Relaxed point defects in NbGe (P213)

Each is one defect in a periodic cell, named by the atoms that it adds and removes. Nearby atoms may have rearranged, and its site needn't be the most stable one. Unless it was free, the lattice is the bulk crystal's, which may come from another functional.

Rh in place of one Nb atom (Ge32Nb31Rh), relaxed in r2SCAN:
64
Lattice="10.2719 0 0 0 10.2719 0 0 0 10.2719" pbc="T T T"
Ge 3.063 4.638 0.495
Ge 8.189 4.669 0.514
Ge 3.018 9.783 0.458
Ge 8.237 9.75 0.486
Rh 0.614 0.612 0.61
Nb 5.706 0.575 0.571
Nb 0.573 5.703 0.575
Nb 5.702 5.714 0.582
Ge 2.047 2.046 2.045
Nb 4.546 3.131 2.003
Nb 9.688 3.153 1.978
Nb 4.545 8.284 1.995
Nb 9.713 8.254 2.025
Ge 7.193 2.094 2.065
Ge 2.068 7.192 2.092
Ge 7.213 7.216 2.078
Ge 9.785 0.459 3.014
Ge 4.638 0.496 3.061
Nb 2.006 4.545 3.13
Nb 7.142 4.579 3.145
Ge 4.64 5.634 3.072
Ge 9.776 5.609 3.084
Nb 7.155 9.723 3.13
Nb 1.98 9.686 3.152
Nb 3.132 2.004 4.544
Nb 8.286 1.995 4.542
Ge 0.497 3.061 4.636
Ge 5.636 3.072 4.638
Nb 3.147 7.14 4.578
Nb 8.287 7.141 4.572
Ge 5.646 8.209 4.63
Ge 0.517 8.187 4.668
Ge 3.074 4.639 5.634
Ge 8.211 4.631 5.643
Ge 3.086 9.774 5.609
Ge 8.209 9.794 5.643
Nb 0.577 0.572 5.702
Nb 5.715 0.583 5.7
Nb 0.585 5.7 5.713
Nb 5.712 5.711 5.71
Nb 4.58 3.145 7.138
Nb 4.575 8.285 7.141
Nb 9.709 8.288 7.14
Ge 2.094 2.066 7.191
Ge 7.218 2.079 7.21
Nb 9.725 3.131 7.153
Ge 2.081 7.211 7.216
Ge 7.216 7.213 7.213
Ge 4.671 0.516 8.187
Ge 9.753 0.486 8.235
Ge 4.633 5.644 8.208
Ge 9.796 5.644 8.207
Nb 1.997 4.543 8.284
Nb 7.143 4.574 8.284
Nb 2.027 9.711 8.254
Nb 7.142 9.707 8.287
Nb 3.154 1.979 9.686
Nb 8.256 2.025 9.71
Nb 8.29 7.141 9.706
Nb 3.133 7.153 9.722
Ge 0.46 3.016 9.783
Ge 5.611 3.085 9.773
Ge 0.488 8.236 9.751
Ge 5.646 8.207 9.793

Rh in place of one Ge atom (Ge31Nb32Rh), relaxed in r2SCAN:
64
Lattice="10.2719 0 0 0 10.2719 0 0 0 10.2719" pbc="T T T"
Nb 0.462 0.462 0.462
Ge 3.083 4.636 0.496
Ge 8.207 4.619 0.518
Ge 8.136 9.745 0.493
Ge 3.012 9.829 0.549
Nb 5.689 0.57 0.58
Nb 0.58 5.689 0.57
Nb 5.722 5.709 0.579
Rh 2.015 2.015 2.015
Nb 4.55 3.124 2.029
Nb 9.751 3.1 2.012
Nb 4.562 8.277 1.999
Nb 9.696 8.277 1.987
Ge 7.217 2.071 2.079
Ge 2.079 7.217 2.071
Ge 7.21 7.209 2.082
Ge 9.829 0.549 3.012
Ge 4.636 0.496 3.083
Nb 2.029 4.55 3.124
Ge 4.651 5.634 3.074
Ge 9.799 5.613 3.076
Nb 7.151 9.721 3.128
Nb 2.012 9.751 3.1
Nb 7.146 4.574 3.154
Nb 3.124 2.029 4.55
Nb 8.277 1.999 4.562
Ge 0.496 3.083 4.636
Nb 3.154 7.146 4.574
Nb 8.288 7.135 4.568
Ge 0.518 8.207 4.619
Ge 5.649 8.213 4.638
Ge 5.634 3.074 4.651
Ge 8.213 4.638 5.649
Ge 3.074 4.651 5.634
Ge 3.076 9.799 5.613
Ge 8.205 9.778 5.619
Nb 0.57 0.58 5.689
Nb 5.709 0.579 5.722
Nb 0.579 5.722 5.709
Nb 5.71 5.71 5.71
Nb 4.574 3.154 7.146
Nb 4.568 8.288 7.135
Nb 9.708 8.263 7.117
Ge 2.071 2.079 7.217
Ge 7.209 2.082 7.21
Nb 9.721 3.128 7.151
Ge 2.082 7.21 7.209
Ge 7.209 7.209 7.209
Ge 9.745 0.493 8.136
Ge 4.619 0.518 8.207
Ge 4.638 5.649 8.213
Ge 9.778 5.619 8.205
Nb 1.999 4.562 8.277
Nb 7.135 4.568 8.288
Nb 1.987 9.696 8.277
Nb 7.117 9.708 8.263
Nb 8.277 1.987 9.696
Nb 8.263 7.117 9.708
Nb 3.128 7.151 9.721
Ge 0.493 8.136 9.745
Nb 3.1 2.012 9.751
Ge 0.549 3.012 9.829
Ge 5.613 3.076 9.799
Ge 5.619 8.205 9.778
